Relaxed structures from a DFT study of C2 adsorbed on Sc/Si-terminated ScSi(010) (axes c < a < b)

They can include metastable forms and reference structures, such as a clean host or a free molecule. Learned potentials proposed many of the starting structures, and made any amorphous part.

A slab (C2Sc32Si32), relaxed in rev-vdW-DF2 with the first 32 atoms held:
66
Lattice="10.8048 0 0 -0.896 10.7675 0 0 0 22.5" pbc="T T F"
Sc 0.619 0.673 6
Sc 6.022 0.673 6
Sc 3.096 3.365 6
Sc 8.499 3.365 6
Sc 0.171 6.057 6
Sc 5.574 6.057 6
Sc 2.648 8.749 6
Sc 8.051 8.749 6
Si 3.321 0.673 6.562
Si 8.723 0.673 6.562
Si 0.395 3.365 6.562
Si 5.798 3.365 6.562
Si 2.873 6.057 6.562
Si 8.275 6.057 6.562
Si -0.053 8.749 6.562
Si 5.35 8.749 6.562
Si 4.559 2.019 8.182
Si 9.961 2.019 8.182
Si 1.634 4.711 8.182
Si 7.036 4.711 8.182
Si 4.111 7.403 8.182
Si 9.514 7.403 8.182
Si 1.186 10.095 8.182
Si 6.588 10.095 8.182
Sc 1.858 2.019 8.744
Sc 7.26 2.019 8.744
Sc 4.335 4.711 8.744
Sc 9.738 4.711 8.744
Sc 1.41 7.403 8.744
Sc 6.812 7.403 8.744
Sc 3.887 10.095 8.744
Sc 9.289 10.095 8.744
Sc 4.55 2.031 10.948
Sc 9.963 1.985 10.943
Sc 1.661 4.699 10.911
Sc 9.487 7.414 10.911
Sc 1.185 10.128 10.943
Sc 6.598 10.082 10.948
Sc 6.997 4.714 10.956
Sc 4.151 7.4 10.956
Si 9.668 4.648 11.426
Si 1.48 7.465 11.426
Si 1.852 2.03 11.515
Si 7.254 2.018 11.496
Si 4.327 4.732 11.546
Si 6.821 7.382 11.546
Si 3.893 10.096 11.496
Si 9.296 10.084 11.515
Si 0.172 6.057 12.745
Si 0.619 0.673 13.177
Si 6.022 0.673 13.16
Si 8.475 3.35 13.155
Si 3.091 3.372 13.17
Si 5.574 6.057 13.239
Si 8.057 8.742 13.17
Si 2.673 8.764 13.155
Sc 3.321 0.674 13.582
Sc 8.722 0.672 13.582
Sc 0.378 3.439 13.643
Sc 5.799 3.358 13.6
Sc -0.035 8.675 13.642
Sc 5.349 8.756 13.6
Sc 2.678 6.059 13.682
Sc 8.47 6.054 13.682
C 0.233 5.392 14.646
C 0.111 6.721 14.646

A slab (C2Sc32Si32), relaxed in rev-vdW-DF2 with the first 32 atoms held:
66
Lattice="10.8048 0 0 -0.896 10.7675 0 0 0 22.5" pbc="T T F"
Sc 0.619 0.673 6
Sc 6.022 0.673 6
Sc 3.096 3.365 6
Sc 8.499 3.365 6
Sc 0.171 6.057 6
Sc 5.574 6.057 6
Sc 2.648 8.749 6
Sc 8.051 8.749 6
Si 3.321 0.673 6.562
Si 8.723 0.673 6.562
Si 0.395 3.365 6.562
Si 5.798 3.365 6.562
Si 2.873 6.057 6.562
Si 8.275 6.057 6.562
Si -0.053 8.749 6.562
Si 5.35 8.749 6.562
Si 4.559 2.019 8.182
Si 9.961 2.019 8.182
Si 1.634 4.711 8.182
Si 7.036 4.711 8.182
Si 4.111 7.403 8.182
Si 9.514 7.403 8.182
Si 1.186 10.095 8.182
Si 6.588 10.095 8.182
Sc 1.858 2.019 8.744
Sc 7.26 2.019 8.744
Sc 4.335 4.711 8.744
Sc 9.738 4.711 8.744
Sc 1.41 7.403 8.744
Sc 6.812 7.403 8.744
Sc 3.887 10.095 8.744
Sc 9.289 10.095 8.744
Sc 9.969 2.009 10.92
Sc 1.634 4.711 10.934
Sc 7.035 4.71 10.948
Sc 4.1 7.409 10.92
Sc 1.185 10.094 10.939
Sc 6.589 10.095 10.934
Sc 4.566 2.027 10.955
Sc 9.505 7.393 10.954
Si 1.868 2.021 11.501
Si 7.262 2.016 11.505
Si 4.332 4.712 11.505
Si 9.738 4.706 11.498
Si 1.398 7.399 11.504
Si 6.807 7.403 11.498
Si 3.889 10.105 11.501
Si 9.287 10.082 11.504
Si 8.539 3.331 13.075
Si 5.537 6.094 13.075
Si 0.627 0.666 13.155
Si 6.025 0.685 13.153
Si 3.108 3.369 13.153
Si 0.151 6.049 13.164
Si 8.045 8.728 13.164
Si 2.641 8.755 13.155
Sc 3.327 0.68 13.602
Sc 8.734 0.664 13.587
Sc 0.402 3.352 13.581
Sc 2.864 6.066 13.587
Sc -0.058 8.742 13.594
Sc 5.337 8.754 13.581
Sc 8.194 5.968 13.796
Sc 5.875 3.45 13.866
C 7.208 4.897 15.486
C 6.389 4.009 15.863
